Relaxed structures: Y4As2S3

In Y4As2S3, one Y atom in 12 (6-fold site) was replaced by Zr or Cd. All runs used one cell of 27 atoms, in which the atoms and the lattice relaxed.

Y4As2S3 (P-6m2), relaxed in r2SCAN (VASP):
{"group": "P-6m2", "cell": {"a": 8.264, "c": 3.892}, "sites": [["As", "1a", 0, 0, 0], ["As", "1c", "1/3", "2/3", 0], ["S", "3k", 0.4036, 0.2018, 0.5], ["Y", "1e", "2/3", "1/3", 0], ["Y", "3k", 0.1609, 0.3218, 0.5]]}

Zr substituting for Y (6-fold site) in Y4As2S3 (P-6m2), 1 in 12, relaxed in r2SCAN (VASP):
{"group": "R32", "cell": {"a": 14.262, "c": 11.523}, "sites": [["As", "9d", 0, 0.3361, 0], ["As", "9d", 0, 0.6651, 0], ["S", "9e", 0, 0.1305, 0.5], ["S", "18f", 0.0003, 0.1297, 0.1556], ["Y", "6c", 0, 0, 0.3294], ["Y", "9e", 0, 0.4942, 0.5], ["Y", "18f", 0.0009, 0.496, 0.1674], ["Zr", "3a", 0, 0, 0]]}

Zr substituting for Y (6-fold site) in Y4As2S3 (P-6m2), 1 in 12, relaxed in PBEsol (Quantum ESPRESSO):
{"group": "R32", "cell": {"a": 14.1, "c": 11.344}, "sites": [["As", "9e", 0, 0.3356, 0.5], ["As", "9e", 0, 0.6652, 0.5], ["S", "9d", 0, 0.131, 0], ["S", "18f", 0.0002, 0.1303, 0.6554], ["Y", "6c", 0, 0, 0.1709], ["Y", "9d", 0, 0.4958, 0], ["Y", "18f", 0.0009, 0.4971, 0.6673], ["Zr", "3b", 0, 0, 0.5]]}

Zr substituting for Y (6-fold site) in Y4As2S3 (P-6m2), 1 in 12, relaxed in LDA (VASP):
{"group": "R32", "cell": {"a": 14.0, "c": 11.245}, "sites": [["As", "9e", 0, 0.3355, 0.5], ["As", "9e", 0, 0.6653, 0.5], ["S", "9d", 0, 0.1312, 0], ["S", "18f", 0.0003, 0.1307, 0.6557], ["Y", "6c", 0, 0, 0.1709], ["Y", "9d", 0, 0.4964, 0], ["Y", "18f", 0.0009, 0.4976, 0.6672], ["Zr", "3b", 0, 0, 0.5]]}

Cd substituting for Y (6-fold site) in Y4As2S3 (P-6m2), 1 in 12, relaxed in r2SCAN (VASP):
{"group": "R32", "cell": {"a": 14.358, "c": 11.559}, "sites": [["As", "9d", 0, 0.3334, 0], ["As", "9d", 0, 0.6652, 0], ["Cd", "3a", 0, 0, 0], ["S", "9e", 0, 0.1324, 0.5], ["S", "18f", 0.0012, 0.1333, 0.8333], ["Y", "6c", 0, 0, 0.332], ["Y", "9e", 0, 0.4949, 0.5], ["Y", "18f", 0.0015, 0.4941, 0.8333]]}

Cd substituting for Y (6-fold site) in Y4As2S3 (P-6m2), 1 in 12, relaxed in PBEsol (Quantum ESPRESSO):
{"group": "R32", "cell": {"a": 14.185, "c": 11.404}, "sites": [["As", "9e", 0, 0.3339, 0.5], ["As", "9e", 0, 0.665, 0.5], ["Cd", "3b", 0, 0, 0.5], ["S", "9d", 0, 0.1328, 0], ["S", "18f", 0.001, 0.1338, 0.3338], ["Y", "6c", 0, 0, 0.1679], ["Y", "9d", 0, 0.4964, 0], ["Y", "18f", 0.0012, 0.4957, 0.3332]]}

Cd substituting for Y (6-fold site) in Y4As2S3 (P-6m2), 1 in 12, relaxed in LDA (VASP):
{"group": "R32", "cell": {"a": 14.064, "c": 11.307}, "sites": [["As", "9e", 0, 0.334, 0.5], ["As", "9e", 0, 0.6651, 0.5], ["Cd", "3b", 0, 0, 0.5], ["S", "9d", 0, 0.1329, 0], ["S", "18f", 0.0011, 0.134, 0.3343], ["Y", "6c", 0, 0, 0.168], ["Y", "9d", 0, 0.498, 0], ["Y", "18f", 0.0011, 0.497, 0.3331]]}
